Relaxed point defects in PdSe2 (C2/c)

Each is one defect in a periodic cell, named by the atoms that it adds and removes. Nearby atoms may have rearranged, and its site needn't be the most stable one. Unless it was free, the lattice is the bulk crystal's, which may come from another functional.

One interstitial Au atom (AuPd16Se32, charge +3), loosely relaxed in r2SCAN:
49
Lattice="3.8408 -8.3652 -5.5055 -3.8408 -8.3652 5.5055 -10.9517 0 0.003" pbc="T T T"
Se -4.447 -11.161 -3.05
Se 0.935 -8.926 -3.105
Se -4.575 -6.959 -3.094
Se 0.945 -4.852 -3.062
Pd -6.312 -5.184 -2.849
Pd -0.665 -11.21 -2.71
Pd -6.213 -9.417 -2.744
Pd -0.829 -7.236 -2.737
Se -7.812 -11.656 -2.453
Se -7.96 -7.668 -2.465
Se -2.579 -9.678 -2.439
Se -2.603 -5.589 -2.399
Se -6.651 -5.63 -0.453
Se -0.859 -16.096 -0.307
Se -6.506 -13.891 -0.305
Se -1.003 -11.874 -0.336
Se -6.392 -9.728 -0.266
Se -0.969 -7.663 -0.302
Se -0.966 -3.524 -0.304
Se -6.504 -1.324 -0.313
Pd -8.209 -15.674 -0.022
Pd -2.791 -13.606 0.022
Pd -8.174 -11.427 -0.01
Pd -2.721 -9.399 0.029
Pd -8.283 -7.409 -0.037
Pd -8.146 -3.175 -0.009
Pd -2.68 -0.97 -0.012
Pd -2.655 -5.288 0.065
Se -9.959 -13.154 0.222
Se -10.024 -9.137 0.239
Se -4.589 -15.264 0.346
Se -4.48 -11.154 0.321
Se -4.394 -7.208 0.252
Se -9.965 -4.853 0.295
Se -4.5 -2.547 0.303
Se -9.895 -0.726 0.311
Au -5.141 -5.04 1.491
Se -8.47 -11.168 2.427
Se -8.651 -7.146 2.4
Se -2.829 -9.14 2.483
Se -2.728 -4.666 2.494
Pd -10.17 -9.39 2.724
Pd -4.699 -7.618 2.738
Pd -10.137 -5.2 2.749
Pd -4.674 -11.562 2.755
Se -11.871 -11.802 3.023
Se -11.93 -7.646 3.035
Se -6.383 -9.828 3.072
Se -6.61 -6.022 3.223

One interstitial Au atom (AuPd16Se32, charge +1), relaxed in r2SCAN:
49
Lattice="3.8408 -8.3652 -5.5055 -3.8408 -8.3652 5.5055 -10.9517 0 0.003" pbc="T T T"
Se -4.569 -6.912 -3.079
Se 0.973 -4.846 -3.098
Se -4.536 -11.058 -3.04
Se 0.938 -8.968 -2.978
Pd -0.828 -11.485 -2.773
Pd -6.198 -9.223 -2.701
Pd -0.821 -7.282 -2.741
Pd -6.311 -5.174 -2.737
Se -2.553 -9.728 -2.461
Se -2.606 -5.59 -2.468
Se -8.019 -7.557 -2.415
Se -8.107 -12.179 -2.312
Se -0.91 -3.811 -0.447
Se -1.008 -15.928 -0.339
Se -6.401 -13.969 -0.341
Se -0.985 -11.799 -0.327
Se -6.485 -9.752 -0.285
Se -0.958 -7.689 -0.294
Se -6.435 -5.559 -0.295
Se -6.467 -1.38 -0.302
Pd -8.195 -15.631 -0.021
Pd -2.715 -13.542 -0.035
Pd -8.244 -11.499 0.047
Pd -2.736 -9.395 -0.005
Pd -8.18 -7.291 0.033
Pd -2.765 -5.349 -0.012
Pd -8.223 -3.107 0.013
Pd -2.855 -0.852 -0.027
Se -4.44 -15.289 0.325
Se -10.014 -13.206 0.341
Se -4.504 -11.103 0.287
Se -9.931 -9.054 0.318
Se -4.545 -7.015 0.266
Se -9.812 -5.019 0.278
Se -4.499 -2.704 0.296
Se -9.956 -0.597 0.276
Au -0.966 -2.16 1.377
Se -8.381 -11.113 2.488
Se -2.935 -9.04 2.45
Se -8.312 -7.017 2.488
Se -3.051 -5.009 2.458
Pd -4.634 -11.506 2.704
Pd -4.683 -7.286 2.726
Pd -10.087 -5.371 2.726
Pd -10.138 -9.403 2.76
Se -11.9 -7.676 3.037
Se -6.425 -5.536 3.021
Se -11.896 -11.805 3.062
Se -6.395 -9.748 3.05

One interstitial Au atom (AuPd16Se32, charge +2, atomic moments summing to 0.8 μB), loosely relaxed in r2SCAN:
49
Lattice="3.8408 -8.3652 -5.5055 -3.8408 -8.3652 5.5055 -10.9517 0 0.003" pbc="T T T"
Se 0.926 -8.959 -3.095
Se -4.559 -6.956 -3.084
Se -4.458 -11.156 -3.05
Se 0.941 -4.849 -3.038
Pd -6.308 -5.193 -2.848
Pd -0.677 -11.228 -2.702
Pd -6.225 -9.423 -2.74
Pd -0.831 -7.244 -2.737
Se -7.864 -11.693 -2.459
Se -7.999 -7.697 -2.473
Se -2.58 -9.681 -2.44
Se -2.599 -5.573 -2.42
Se -6.669 -5.661 -0.481
Se -0.867 -16.071 -0.311
Se -6.501 -13.895 -0.301
Se -1.002 -11.868 -0.325
Se -6.4 -9.744 -0.271
Se -0.968 -7.669 -0.302
Se -0.978 -3.507 -0.303
Se -6.507 -1.32 -0.302
Pd -8.209 -15.675 -0.018
Pd -2.776 -13.603 0.045
Pd -8.181 -11.444 -0.005
Pd -2.716 -9.406 0.028
Pd -8.301 -7.417 -0.04
Pd -2.645 -5.299 0.045
Pd -8.153 -3.17 -0.007
Pd -2.674 -0.969 -0.017
Se -9.958 -13.166 0.239
Se -4.382 -7.212 0.239
Se -4.571 -15.271 0.348
Se -4.476 -11.159 0.315
Se -10.023 -9.151 0.26
Se -9.974 -4.843 0.307
Se -4.497 -2.547 0.298
Se -9.911 -0.715 0.32
Au -5.169 -5.001 1.408
Se -8.418 -11.15 2.445
Se -8.603 -7.127 2.415
Se -2.834 -9.136 2.488
Se -2.757 -4.727 2.497
Pd -10.152 -9.396 2.741
Pd -4.666 -7.566 2.739
Pd -4.671 -11.534 2.755
Pd -10.137 -5.205 2.754
Se -11.87 -11.81 3.019
Se -11.912 -7.663 3.033
Se -6.385 -9.788 3.051
Se -6.58 -5.953 3.215

One interstitial Au atom (AuPd16Se32, charge +4, atomic moments summing to 0.8 μB), loosely relaxed in r2SCAN:
49
Lattice="3.8408 -8.3652 -5.5055 -3.8408 -8.3652 5.5055 -10.9517 0 0.003" pbc="T T T"
Se 0.961 -8.919 -3.103
Se -4.621 -6.918 -3.06
Se 0.923 -4.875 -3.076
Se -4.46 -11.185 -3.039
Pd -6.336 -5.118 -2.839
Pd -0.701 -11.276 -2.744
Pd -6.202 -9.429 -2.716
Pd -0.825 -7.258 -2.749
Se -7.945 -7.665 -2.458
Se -7.86 -11.648 -2.446
Se -2.567 -9.699 -2.448
Se -2.619 -5.632 -2.385
Se -1.025 -11.889 -0.362
Se -6.844 -5.38 -0.437
Se -0.826 -16.152 -0.297
Se -6.503 -13.853 -0.293
Se -6.392 -9.731 -0.251
Se -0.916 -7.685 -0.317
Se -1.035 -3.523 -0.315
Se -6.501 -1.312 -0.307
Pd -8.2 -15.638 0.003
Pd -2.778 -13.638 0.004
Pd -8.184 -11.423 -0.003
Pd -2.676 -9.419 0.04
Pd -8.285 -7.339 -0.044
Pd -8.225 -3.14 -0.043
Pd -2.675 -0.977 -0.004
Pd -2.626 -5.374 0.079
Se -9.964 -13.147 0.233
Se -4.595 -15.269 0.332
Se -4.481 -11.147 0.32
Se -9.954 -9.128 0.254
Se -4.28 -7.322 0.302
Se -10.046 -4.827 0.3
Se -4.508 -2.544 0.29
Se -9.831 -0.738 0.342
Au -5.136 -5.114 1.352
Se -8.462 -11.157 2.435
Se -8.63 -7.082 2.388
Se -2.751 -9.158 2.509
Se -2.764 -4.723 2.495
Pd -4.701 -11.577 2.741
Pd -10.128 -9.355 2.74
Pd -4.643 -7.675 2.762
Pd -10.148 -5.157 2.758
Se -11.93 -11.762 2.971
Se -6.387 -9.834 3.076
Se -11.893 -7.619 3.05
Se -6.544 -6.054 3.201
